Relaxed structures from a DFT study of Al(N(CH3)2)3 adsorbed on Al/Rh-terminated RhAl(110) precovered with 12.4 F per nm²

They can include metastable forms and reference structures, such as a clean host or a free molecule. Learned potentials proposed many of the starting structures, and made any amorphous part.

A slab (Al56F22Rh56), relaxed in rev-vdW-DF2 with the first 56 atoms held:
134
Lattice="14.6469 0 0 -4.8823 12.0831 0 0 0 22.5" pbc="T T F"
Al 3.662 0 6
Al 10.985 0 6
Rh 1.221 0.863 6
Rh 8.544 0.863 6
Al 6.103 1.726 6
Al 13.426 1.726 6
Rh 3.662 2.589 6
Rh 10.985 2.589 6
Al 1.221 3.452 6
Al 8.544 3.452 6
Rh -1.221 4.315 6
Rh 6.103 4.315 6
Al 3.662 5.178 6
Al 10.985 5.178 6
Rh 1.221 6.042 6
Rh 8.544 6.042 6
Al -1.221 6.905 6
Al 6.103 6.905 6
Rh 3.662 7.768 6
Rh 10.985 7.768 6
Al 1.221 8.631 6
Al 8.544 8.631 6
Rh -1.221 9.494 6
Rh 6.103 9.494 6
Al -3.662 10.357 6
Al 3.662 10.357 6
Rh 1.221 11.22 6
Rh 8.544 11.22 6
Al 0 0 8.114
Al 7.323 0 8.114
Rh 4.882 0.863 8.114
Rh 12.206 0.863 8.114
Al 2.441 1.726 8.114
Al 9.765 1.726 8.114
Rh 0 2.589 8.114
Rh 7.323 2.589 8.114
Al 4.882 3.452 8.114
Al 12.206 3.452 8.114
Rh 2.441 4.315 8.114
Rh 9.765 4.315 8.114
Al 0 5.178 8.114
Al 7.323 5.178 8.114
Rh -2.441 6.042 8.114
Rh 4.882 6.042 8.114
Al 2.441 6.905 8.114
Al 9.765 6.905 8.114
Rh 0 7.768 8.114
Rh 7.323 7.768 8.114
Al -2.441 8.631 8.114
Al 4.882 8.631 8.114
Rh 2.441 9.494 8.114
Rh 9.765 9.494 8.114
Al 0 10.357 8.114
Al 7.323 10.357 8.114
Rh -2.441 11.22 8.114
Rh 4.882 11.22 8.114
Rh 1.202 0.886 10.226
Rh 8.523 0.853 10.247
Al 13.413 1.75 10.172
Rh 3.673 2.58 10.159
Rh 10.989 2.574 10.169
Al 8.54 3.432 10.188
Rh -1.196 4.336 10.181
Rh 6.128 4.327 10.178
Al 3.685 5.154 10.163
Al 11.018 5.168 10.219
Rh 1.224 6.04 10.243
Rh 8.549 6.034 10.232
Al -1.216 6.923 10.197
Al 6.108 6.914 10.247
Rh 3.67 7.748 10.221
Rh 10.98 7.757 10.216
Al 1.225 8.652 10.198
Al 8.53 8.653 10.157
Rh -1.231 9.501 10.168
Rh 6.096 9.493 10.161
Al -3.664 10.355 10.244
Al 3.665 10.351 10.186
Rh 1.224 11.23 10.188
Rh 8.549 11.236 10.184
Al -1.223 12.064 10.167
Al 6.108 12.072 10.207
Al 6.088 1.742 10.251
Al 1.232 3.448 10.251
Rh 12.143 0.948 12.083
Rh 9.889 4.167 12.128
Rh 2.556 4.286 12.13
Rh 4.88 5.945 12.15
Rh 7.358 7.863 12.129
Rh -0.057 7.974 12.137
Rh 2.502 9.461 12.127
Rh 9.691 9.454 12.145
Rh 5.018 11.069 12.136
Rh -2.394 11.248 12.127
Rh 4.727 0.984 12.158
Rh -0.109 2.613 12.16
Rh 7.358 2.594 12.174
Rh -2.397 6.088 12.152
Al 7.19 0.07 12.456
Al 0.207 5.186 12.532
Al 7.389 5.351 12.523
Al 9.827 6.79 12.472
Al 2.393 6.954 12.48
Al 9.744 11.957 12.473
Al 9.717 1.63 12.703
Al 2.274 1.747 12.714
Al 4.895 8.547 12.702
Al -2.499 8.672 12.687
F 8.528 0.493 13.688
F 6.884 4.153 13.706
F -1.091 5.166 13.711
F 8.76 5.948 13.729
F 1.259 6.231 13.744
F 3.652 7.452 13.746
F 10.768 7.76 13.741
F 1.64 10.937 13.651
F 8.348 11.692 13.665
F 0.881 0.868 13.752
F 12.971 2.674 13.919
F 4.319 4.374 13.941
Al 4.696 2.684 14.018
Al 11.482 3.542 13.99
Al -0.063 9.859 13.979
Al 6.815 10.459 14.04
F -0.752 11.457 14.005
F 8.078 9.26 14.072
F 5.553 9.078 14.315
F -1.791 9.159 14.295
F 10.404 2.118 14.359
F 2.967 2.187 14.383
F 11.248 4.654 15.199
F 0.728 9.073 15.214
F 5.647 2.147 15.265
F 6.356 11.417 15.316

A slab (Al56F22Rh56), relaxed in rev-vdW-DF2 with the first 56 atoms held:
134
Lattice="14.6469 0 0 -4.8823 12.0831 0 0 0 22.5" pbc="T T F"
Al 3.662 0 6
Al 10.985 0 6
Rh 1.221 0.863 6
Rh 8.544 0.863 6
Al 6.103 1.726 6
Al 13.426 1.726 6
Rh 3.662 2.589 6
Rh 10.985 2.589 6
Al 1.221 3.452 6
Al 8.544 3.452 6
Rh -1.221 4.315 6
Rh 6.103 4.315 6
Al 3.662 5.178 6
Al 10.985 5.178 6
Rh 1.221 6.042 6
Rh 8.544 6.042 6
Al -1.221 6.905 6
Al 6.103 6.905 6
Rh 3.662 7.768 6
Rh 10.985 7.768 6
Al 1.221 8.631 6
Al 8.544 8.631 6
Rh -1.221 9.494 6
Rh 6.103 9.494 6
Al -3.662 10.357 6
Al 3.662 10.357 6
Rh 1.221 11.22 6
Rh 8.544 11.22 6
Al 0 0 8.114
Al 7.323 0 8.114
Rh 4.882 0.863 8.114
Rh 12.206 0.863 8.114
Al 2.441 1.726 8.114
Al 9.765 1.726 8.114
Rh 0 2.589 8.114
Rh 7.323 2.589 8.114
Al 4.882 3.452 8.114
Al 12.206 3.452 8.114
Rh 2.441 4.315 8.114
Rh 9.765 4.315 8.114
Al 0 5.178 8.114
Al 7.323 5.178 8.114
Rh -2.441 6.042 8.114
Rh 4.882 6.042 8.114
Al 2.441 6.905 8.114
Al 9.765 6.905 8.114
Rh 0 7.768 8.114
Rh 7.323 7.768 8.114
Al -2.441 8.631 8.114
Al 4.882 8.631 8.114
Rh 2.441 9.494 8.114
Rh 9.765 9.494 8.114
Al 0 10.357 8.114
Al 7.323 10.357 8.114
Rh -2.441 11.22 8.114
Rh 4.882 11.22 8.114
Rh 1.208 0.866 10.245
Rh 8.531 0.866 10.245
Al 6.097 1.749 10.177
Al 13.42 1.75 10.177
Rh 3.666 2.571 10.165
Rh 10.989 2.571 10.165
Al 1.217 3.43 10.213
Al 8.541 3.43 10.213
Rh -1.2 4.335 10.182
Rh 6.124 4.334 10.182
Al 3.689 5.16 10.204
Al 11.013 5.16 10.205
Rh 1.234 6.025 10.23
Rh 8.558 6.025 10.23
Al -1.208 6.915 10.21
Al 6.116 6.915 10.209
Rh 3.668 7.743 10.22
Rh 10.991 7.743 10.22
Al 1.215 8.658 10.171
Al 8.539 8.658 10.171
Rh -1.229 9.49 10.17
Rh 6.095 9.49 10.17
Al -3.668 10.34 10.225
Al 3.656 10.339 10.225
Rh 1.227 11.237 10.185
Rh 8.551 11.238 10.185
Al -1.22 12.065 10.202
Al 6.103 12.065 10.202
Rh 4.803 0.959 12.075
Rh 12.126 0.96 12.075
Rh 0.026 7.825 12.098
Rh 7.349 7.826 12.098
Rh -0.058 2.592 12.157
Rh 7.265 2.592 12.157
Rh 2.596 4.156 12.15
Rh 9.919 4.156 12.15
Rh -2.404 6.026 12.152
Rh 4.92 6.027 12.152
Rh 2.409 9.444 12.154
Rh 9.732 9.444 12.154
Rh -2.327 11.126 12.161
Rh 4.997 11.126 12.161
Al 0.202 5.168 12.508
Al 7.524 5.168 12.508
Al 2.493 6.812 12.464
Al 9.816 6.811 12.464
Al 2.422 11.969 12.464
Al 9.745 11.969 12.464
Al 2.359 1.661 12.735
Al 9.683 1.661 12.735
Al -2.455 8.62 12.672
Al 4.868 8.621 12.673
F -1.054 5.162 13.729
F 6.268 5.16 13.729
F 1.456 5.944 13.732
F 8.778 5.943 13.733
F 3.565 7.629 13.738
F 10.888 7.63 13.737
F 1.046 11.743 13.675
F 8.368 11.744 13.676
F 1.042 0.697 13.753
F 8.365 0.698 13.753
F 5.703 2.655 13.932
F 13.026 2.658 13.931
Al 4.199 3.497 14
Al 11.522 3.499 13.999
F 0.842 9.316 14.025
F 8.164 9.317 14.025
Al -0.466 10.468 13.995
Al 6.856 10.469 13.996
F -1.67 9.03 14.263
F 5.653 9.03 14.264
F 3.12 2.078 14.382
F 10.444 2.079 14.382
F 3.948 4.615 15.199
F 11.271 4.617 15.198
F -0.995 11.399 15.267
F 6.328 11.4 15.268

A slab (Al56F22Rh56), relaxed in rev-vdW-DF2 with the first 56 atoms held:
134
Lattice="14.6469 0 0 -4.8823 12.0831 0 0 0 22.5" pbc="T T F"
Al 3.662 0 6
Al 10.985 0 6
Rh 1.221 0.863 6
Rh 8.544 0.863 6
Al 6.103 1.726 6
Al 13.426 1.726 6
Rh 3.662 2.589 6
Rh 10.985 2.589 6
Al 1.221 3.452 6
Al 8.544 3.452 6
Rh -1.221 4.315 6
Rh 6.103 4.315 6
Al 3.662 5.178 6
Al 10.985 5.178 6
Rh 1.221 6.042 6
Rh 8.544 6.042 6
Al -1.221 6.905 6
Al 6.103 6.905 6
Rh 3.662 7.768 6
Rh 10.985 7.768 6
Al 1.221 8.631 6
Al 8.544 8.631 6
Rh -1.221 9.494 6
Rh 6.103 9.494 6
Al -3.662 10.357 6
Al 3.662 10.357 6
Rh 1.221 11.22 6
Rh 8.544 11.22 6
Al 0 0 8.114
Al 7.323 0 8.114
Rh 4.882 0.863 8.114
Rh 12.206 0.863 8.114
Al 2.441 1.726 8.114
Al 9.765 1.726 8.114
Rh 0 2.589 8.114
Rh 7.323 2.589 8.114
Al 4.882 3.452 8.114
Al 12.206 3.452 8.114
Rh 2.441 4.315 8.114
Rh 9.765 4.315 8.114
Al 0 5.178 8.114
Al 7.323 5.178 8.114
Rh -2.441 6.042 8.114
Rh 4.882 6.042 8.114
Al 2.441 6.905 8.114
Al 9.765 6.905 8.114
Rh 0 7.768 8.114
Rh 7.323 7.768 8.114
Al -2.441 8.631 8.114
Al 4.882 8.631 8.114
Rh 2.441 9.494 8.114
Rh 9.765 9.494 8.114
Al 0 10.357 8.114
Al 7.323 10.357 8.114
Rh -2.441 11.22 8.114
Rh 4.882 11.22 8.114
Rh 1.202 0.887 10.226
Rh 8.523 0.853 10.248
Al 13.413 1.75 10.172
Rh 3.674 2.58 10.159
Rh 10.989 2.575 10.168
Al 8.54 3.432 10.188
Rh -1.196 4.336 10.181
Rh 6.128 4.328 10.178
Al 3.685 5.154 10.163
Al 11.017 5.169 10.219
Rh 1.223 6.04 10.244
Rh 8.549 6.034 10.232
Al -1.216 6.923 10.197
Al 6.108 6.915 10.248
Rh 3.669 7.748 10.22
Rh 10.98 7.757 10.215
Al 1.225 8.652 10.199
Al 8.529 8.653 10.157
Rh -1.231 9.501 10.168
Rh 6.096 9.493 10.16
Al -3.664 10.355 10.243
Al 3.664 10.35 10.186
Rh 1.224 11.231 10.187
Rh 8.55 11.235 10.184
Al -1.223 12.064 10.167
Al 6.108 12.072 10.207
Al 6.088 1.743 10.251
Al 1.233 3.448 10.251
Rh 12.141 0.947 12.083
Rh 9.891 4.167 12.128
Rh 2.555 4.288 12.131
Rh 4.88 5.946 12.15
Rh 7.356 7.867 12.129
Rh -0.059 7.977 12.138
Rh 2.504 9.46 12.127
Rh 9.692 9.455 12.144
Rh 5.02 11.065 12.136
Rh -2.396 11.248 12.127
Rh 4.726 0.986 12.158
Rh -0.11 2.612 12.16
Rh 7.358 2.596 12.174
Rh -2.399 6.09 12.152
Al 7.186 0.072 12.455
Al 0.207 5.185 12.532
Al 7.388 5.354 12.521
Al 9.826 6.792 12.472
Al 2.394 6.956 12.48
Al 9.741 11.958 12.471
Al 9.716 1.628 12.7
Al 2.273 1.747 12.716
Al 4.893 8.545 12.708
Al -2.498 8.671 12.688
F 1.639 10.935 13.645
F 8.524 0.496 13.686
F 6.882 4.155 13.704
F -1.093 5.168 13.71
F 8.759 5.947 13.727
F 1.251 6.244 13.742
F 3.655 7.444 13.749
F 10.762 7.766 13.74
F 8.346 11.683 13.664
F 0.878 0.865 13.752
F 12.975 2.674 13.922
F 4.314 4.373 13.944
Al 4.692 2.685 14.02
Al 11.482 3.536 13.99
Al -0.069 9.862 13.985
Al 6.816 10.454 14.046
F -0.753 11.463 14.008
F 8.072 9.25 14.084
F 5.545 9.081 14.321
F -1.798 9.163 14.299
F 10.406 2.111 14.358
F 2.961 2.186 14.385
F 11.245 4.649 15.196
F 0.719 9.089 15.229
F 5.643 2.147 15.267
F 6.357 11.417 15.32

A slab (Al56F22Rh56), relaxed in rev-vdW-DF2 with the first 56 atoms held:
134
Lattice="14.6469 0 0 -4.8823 12.0831 0 0 0 22.5" pbc="T T F"
Al 3.662 0 6
Al 10.985 0 6
Rh 1.221 0.863 6
Rh 8.544 0.863 6
Al 6.103 1.726 6
Al 13.426 1.726 6
Rh 3.662 2.589 6
Rh 10.985 2.589 6
Al 1.221 3.452 6
Al 8.544 3.452 6
Rh -1.221 4.315 6
Rh 6.103 4.315 6
Al 3.662 5.178 6
Al 10.985 5.178 6
Rh 1.221 6.042 6
Rh 8.544 6.042 6
Al -1.221 6.905 6
Al 6.103 6.905 6
Rh 3.662 7.768 6
Rh 10.985 7.768 6
Al 1.221 8.631 6
Al 8.544 8.631 6
Rh -1.221 9.494 6
Rh 6.103 9.494 6
Al -3.662 10.357 6
Al 3.662 10.357 6
Rh 1.221 11.22 6
Rh 8.544 11.22 6
Al 0 0 8.114
Al 7.323 0 8.114
Rh 4.882 0.863 8.114
Rh 12.206 0.863 8.114
Al 2.441 1.726 8.114
Al 9.765 1.726 8.114
Rh 0 2.589 8.114
Rh 7.323 2.589 8.114
Al 4.882 3.452 8.114
Al 12.206 3.452 8.114
Rh 2.441 4.315 8.114
Rh 9.765 4.315 8.114
Al 0 5.178 8.114
Al 7.323 5.178 8.114
Rh -2.441 6.042 8.114
Rh 4.882 6.042 8.114
Al 2.441 6.905 8.114
Al 9.765 6.905 8.114
Rh 0 7.768 8.114
Rh 7.323 7.768 8.114
Al -2.441 8.631 8.114
Al 4.882 8.631 8.114
Rh 2.441 9.494 8.114
Rh 9.765 9.494 8.114
Al 0 10.357 8.114
Al 7.323 10.357 8.114
Rh -2.441 11.22 8.114
Rh 4.882 11.22 8.114
Rh 1.215 0.864 10.222
Rh 8.533 0.88 10.222
Al 6.087 1.744 10.2
Al 13.417 1.74 10.174
Rh 3.665 2.586 10.169
Rh 10.992 2.576 10.163
Al 1.221 3.432 10.221
Al 8.544 3.437 10.203
Rh -1.194 4.325 10.171
Rh 6.128 4.33 10.185
Al 3.696 5.164 10.198
Al 11.014 5.159 10.199
Rh 1.237 6.04 10.225
Rh 8.554 6.043 10.236
Al -1.213 6.903 10.178
Al 6.126 6.91 10.218
Rh 3.676 7.734 10.225
Rh 10.992 7.739 10.219
Al 1.21 8.653 10.186
Al 8.527 8.664 10.165
Rh -1.246 9.48 10.177
Rh 6.072 9.492 10.184
Al -3.673 10.353 10.238
Al 3.642 10.356 10.188
Rh 1.205 11.237 10.191
Rh 8.534 11.24 10.19
Al -1.218 12.064 10.191
Al 6.098 12.064 10.234
Rh 4.818 0.909 12.089
Rh 12.141 0.936 12.119
Rh -0.091 2.605 12.146
Rh 9.912 4.179 12.145
Rh -2.378 6 12.13
Rh 0.035 7.755 12.105
Rh 7.374 7.84 12.129
Rh 9.708 9.448 12.137
Rh 2.344 9.543 12.134
Rh 7.279 2.628 12.152
Rh 2.593 4.207 12.153
Rh 4.913 6.027 12.158
Rh -2.405 11.243 12.158
Rh 4.813 11.261 12.16
Al 0.215 5.167 12.529
Al 7.537 5.195 12.513
Al 9.871 6.825 12.502
Al 2.472 6.922 12.499
Al -2.517 8.64 12.511
Al 4.841 8.584 12.471
Al 9.75 11.991 12.487
Al 2.352 12.042 12.607
Al 2.352 1.762 12.704
Al 9.742 1.71 12.799
F 1.032 0.859 13.732
F 6.278 5.171 13.732
F 1.526 5.927 13.741
F 3.621 7.739 13.72
F 10.998 7.671 13.747
F 8.285 1.036 13.778
F -1.022 5.162 13.768
F 8.766 6.035 13.751
F -1.232 8.751 13.802
F 5.701 2.671 13.904
F 7.85 9.371 13.881
F 5.385 9.655 13.861
Al 0.355 10.044 13.925
Al 6.923 10.85 13.941
F 8.567 11.759 13.897
F 13.028 2.678 13.954
Al 4.204 3.524 13.983
Al 11.568 3.597 14.003
F -0.974 11.17 13.971
F 1.489 11.527 14.133
F 3.186 2.051 14.35
F 10.47 2.204 14.433
F 3.967 4.598 15.223
F 11.301 4.732 15.185
F 0.965 9.132 15.176
F 6.376 11.556 15.339

A slab (Al57C6F22H18N3Rh56), relaxed in rev-vdW-DF2 with the first 56 atoms held:
162
Lattice="14.6469 0 0 -4.8823 12.0831 0 0 0 27.5" pbc="T T F"
Al 3.662 0 6
Al 10.985 0 6
Rh 1.221 0.863 6
Rh 8.544 0.863 6
Al 6.103 1.726 6
Al 13.426 1.726 6
Rh 3.662 2.589 6
Rh 10.985 2.589 6
Al 1.221 3.452 6
Al 8.544 3.452 6
Rh -1.221 4.315 6
Rh 6.103 4.315 6
Al 3.662 5.178 6
Al 10.985 5.178 6
Rh 1.221 6.042 6
Rh 8.544 6.042 6
Al -1.221 6.905 6
Al 6.103 6.905 6
Rh 3.662 7.768 6
Rh 10.985 7.768 6
Al 1.221 8.631 6
Al 8.544 8.631 6
Rh -1.221 9.494 6
Rh 6.103 9.494 6
Al -3.662 10.357 6
Al 3.662 10.357 6
Rh 1.221 11.22 6
Rh 8.544 11.22 6
Al 0 0 8.114
Al 7.323 0 8.114
Rh 4.882 0.863 8.114
Rh 12.206 0.863 8.114
Al 2.441 1.726 8.114
Al 9.765 1.726 8.114
Rh 0 2.589 8.114
Rh 7.323 2.589 8.114
Al 4.882 3.452 8.114
Al 12.206 3.452 8.114
Rh 2.441 4.315 8.114
Rh 9.765 4.315 8.114
Al 0 5.178 8.114
Al 7.323 5.178 8.114
Rh -2.441 6.042 8.114
Rh 4.882 6.042 8.114
Al 2.441 6.905 8.114
Al 9.765 6.905 8.114
Rh 0 7.768 8.114
Rh 7.323 7.768 8.114
Al -2.441 8.631 8.114
Al 4.882 8.631 8.114
Rh 2.441 9.494 8.114
Rh 9.765 9.494 8.114
Al 0 10.357 8.114
Al 7.323 10.357 8.114
Rh -2.441 11.22 8.114
Rh 4.882 11.22 8.114
Rh 1.231 0.874 10.226
Rh 8.562 0.865 10.226
Al 6.103 1.735 10.195
Al 13.427 1.736 10.194
Rh 3.685 2.577 10.187
Rh 11.013 2.567 10.196
Al 1.219 3.432 10.186
Al 8.562 3.438 10.195
Rh -1.201 4.32 10.183
Rh 6.133 4.319 10.184
Al 3.692 5.168 10.189
Al 11.012 5.168 10.196
Rh 1.209 6.047 10.23
Rh 8.537 6.057 10.228
Al -1.215 6.905 10.21
Al 6.11 6.9 10.21
Rh 3.659 7.741 10.224
Rh 10.982 7.751 10.222
Al 1.191 8.65 10.166
Al 8.517 8.653 10.167
Rh -1.257 9.487 10.177
Rh 6.065 9.486 10.179
Al -3.673 10.365 10.202
Al 3.647 10.358 10.207
Rh 1.216 11.222 10.169
Rh 8.539 11.219 10.163
Al -1.223 12.067 10.218
Al 6.104 12.062 10.229
Rh 4.904 0.746 12.144
Rh 12.278 0.714 12.15
Rh -0.037 2.622 12.14
Rh 7.309 2.617 12.133
Rh 2.55 4.237 12.123
Rh 9.888 4.246 12.14
Rh 0.011 7.83 12.139
Rh 7.322 7.84 12.136
Rh 2.368 9.502 12.095
Rh 9.691 9.535 12.09
Rh -2.432 6.043 12.162
Rh 4.895 6.005 12.171
Rh 4.856 11.22 12.175
Rh -2.481 11.263 12.17
Al 0.134 5.185 12.518
Al 7.492 5.195 12.497
Al 2.455 6.833 12.485
Al 9.809 6.874 12.486
Al 4.779 8.525 12.502
Al -2.525 8.569 12.519
Al 9.839 1.725 12.597
Al 2.421 12.031 12.619
Al 2.473 1.729 12.675
Al -4.869 12.046 12.702
F 8.457 1.014 13.694
Al 4.327 3.644 13.739
F 1.072 1.118 13.782
F 5.751 2.666 13.837
F 6.28 5.149 13.805
F -1.115 5.156 13.784
F 1.347 6.032 13.771
F 8.669 6.144 13.751
F 3.459 7.705 13.765
F 10.807 7.808 13.755
F -2.032 9.72 13.782
F 5.201 9.651 13.79
F 13.089 2.693 13.883
Al 11.637 3.644 13.9
F 0.444 9.335 13.853
F 7.718 9.311 13.882
Al -0.014 11.02 13.942
Al 7.383 11.024 13.965
F 10.64 2.125 14.221
F 3.279 2.239 14.3
F 9.143 11.423 14.341
F 1.762 11.478 14.268
H 8.186 3.288 15.101
F 11.275 4.571 15.243
F 4.249 4.477 15.319
F -0.726 11.542 15.357
F 6.575 11.475 15.35
H 8.251 4.874 15.904
H 6.731 1.535 16.042
H 4.915 8.329 15.977
C 8.058 3.81 16.078
H 7.353 7.839 16.168
H 3.745 7.045 16.407
N 6.737 3.576 16.606
H 8.848 3.408 16.741
N 5.775 6.554 16.746
C 4.693 7.52 16.698
Al 5.365 4.772 16.756
C 6.507 2.175 16.915
H 2.782 3.28 16.985
C 7.051 7.184 17.011
H 5.465 1.998 17.218
H 7.843 6.444 17.174
H 7.163 1.836 17.741
H 4.543 8.006 17.684
H 6.996 7.833 17.908
C 2.948 3.647 18.006
N 4.197 4.367 18.111
H 2.086 4.285 18.288
H 2.932 2.775 18.69
C 4.46 4.84 19.452
H 5.423 5.371 19.501
H 3.671 5.538 19.799
H 4.488 4.003 20.177

A slab (Al57C6F22H18N3Rh56), relaxed in rev-vdW-DF2 with the first 56 atoms held:
162
Lattice="14.6469 0 0 -4.8823 12.0831 0 0 0 27.5" pbc="T T F"
Al 3.662 0 6
Al 10.985 0 6
Rh 1.221 0.863 6
Rh 8.544 0.863 6
Al 6.103 1.726 6
Al 13.426 1.726 6
Rh 3.662 2.589 6
Rh 10.985 2.589 6
Al 1.221 3.452 6
Al 8.544 3.452 6
Rh -1.221 4.315 6
Rh 6.103 4.315 6
Al 3.662 5.178 6
Al 10.985 5.178 6
Rh 1.221 6.042 6
Rh 8.544 6.042 6
Al -1.221 6.905 6
Al 6.103 6.905 6
Rh 3.662 7.768 6
Rh 10.985 7.768 6
Al 1.221 8.631 6
Al 8.544 8.631 6
Rh -1.221 9.494 6
Rh 6.103 9.494 6
Al -3.662 10.357 6
Al 3.662 10.357 6
Rh 1.221 11.22 6
Rh 8.544 11.22 6
Al 0 0 8.114
Al 7.323 0 8.114
Rh 4.882 0.863 8.114
Rh 12.206 0.863 8.114
Al 2.441 1.726 8.114
Al 9.765 1.726 8.114
Rh 0 2.589 8.114
Rh 7.323 2.589 8.114
Al 4.882 3.452 8.114
Al 12.206 3.452 8.114
Rh 2.441 4.315 8.114
Rh 9.765 4.315 8.114
Al 0 5.178 8.114
Al 7.323 5.178 8.114
Rh -2.441 6.042 8.114
Rh 4.882 6.042 8.114
Al 2.441 6.905 8.114
Al 9.765 6.905 8.114
Rh 0 7.768 8.114
Rh 7.323 7.768 8.114
Al -2.441 8.631 8.114
Al 4.882 8.631 8.114
Rh 2.441 9.494 8.114
Rh 9.765 9.494 8.114
Al 0 10.357 8.114
Al 7.323 10.357 8.114
Rh -2.441 11.22 8.114
Rh 4.882 11.22 8.114
Rh 8.523 0.85 10.085
Al -1.186 6.862 10.148
Rh 10.983 7.764 10.139
Al 3.652 0.008 10.238
Al 10.977 0.029 10.205
Rh 1.218 0.881 10.181
Al 13.41 1.748 10.197
Rh 3.688 2.581 10.195
Rh 10.95 2.611 10.184
Al 8.534 3.439 10.225
Al 1.241 3.45 10.203
Rh -1.241 4.307 10.174
Rh 6.116 4.286 10.224
Al 3.664 5.19 10.237
Rh 1.255 6.039 10.192
Rh 8.553 6.04 10.173
Al 6.146 6.91 10.183
Rh 3.683 7.777 10.168
Al 1.253 8.592 10.243
Al 8.556 8.643 10.223
Rh -1.222 9.468 10.154
Rh 6.107 9.529 10.23
Al -3.643 10.351 10.152
Rh 1.219 11.19 10.184
Rh 8.531 11.246 10.225
Al 6.114 1.706 10.262
Al 11.002 5.162 10.253
Al 3.635 10.319 10.283
Rh -0.001 2.591 12.074
Rh 2.437 4.292 12.122
Rh 4.927 6.176 12.066
Rh 7.367 7.726 12.129
Rh 9.875 9.502 12.089
Rh -2.535 11.295 12.141
Rh 5.001 0.671 12.213
Rh 12.082 0.988 12.178
Rh 7.65 2.263 12.24
Rh 9.598 4.424 12.213
Rh -2.411 6.3 12.189
Rh -0.077 7.701 12.162
Rh 4.706 11.499 12.205
Rh 2.288 9.584 12.291
Al 4.95 3.574 12.359
Al -0.156 10.267 12.39
Al 7.235 10.442 12.409
Al 14.596 0.07 12.535
Al 9.786 6.902 12.507
Al 2.327 11.951 13.086
Al 11.869 4.195 13.456
Al 9.864 1.488 13.587
F 4.531 2.397 13.609
F 12.806 2.727 13.623
F 4.682 7.767 13.639
Al 4.712 9.491 13.568
F 8.461 11.185 13.629
F 5.993 4.476 13.663
F 2.041 2.736 13.755
F 0.046 4.656 13.756
Al 7.754 4.948 13.809
Al 1.658 7.134 13.774
F -1.044 9.425 13.811
Al 2.358 1.039 13.852
F 2.743 5.824 13.893
Al -2.658 8.276 13.881
F 6.552 9.495 13.877
F 0.57 0.684 14.185
F 10.46 3.183 14.152
F 7.491 6.627 14.152
F 10.297 7.4 14.21
F -3.468 9.753 14.25
Al -0.908 6.029 14.274
F 2.395 8.547 14.455
H 7.279 2.086 14.978
F 12.494 4.871 15.049
H 6.627 11.506 15.114
N 2.172 12.03 15.114
F 0.551 6.69 15.168
F -1.857 7.409 15.218
F 3.141 0.605 15.268
H 5.612 1.521 15.262
F 8.087 4.21 15.289
F 4.416 10.081 15.276
H 0.133 11.383 15.253
H 1.35 10.072 15.444
N 9.99 0.895 15.53
H 12.137 1.04 15.533
C 6.665 1.339 15.506
C 11.352 0.298 15.749
C 1.115 11.117 15.669
Al 3.824 11.61 15.996
H 8.964 2.582 16.407
H 10.731 2.686 16.446
C 9.879 1.999 16.545
H 6.785 1.498 16.592
H 1.056 11.238 16.763
H 6.57 12.071 16.804
H 4.489 9.25 17.524
H 9.911 1.564 17.556
N 3.729 11.22 17.748
C 4.034 9.899 18.283
H 7.809 0.993 18.403
H 3.123 9.392 18.66
C 3.139 12.063 18.774
H 4.74 9.971 19.134
H 2.186 11.643 19.156
H 8.698 0.084 19.646
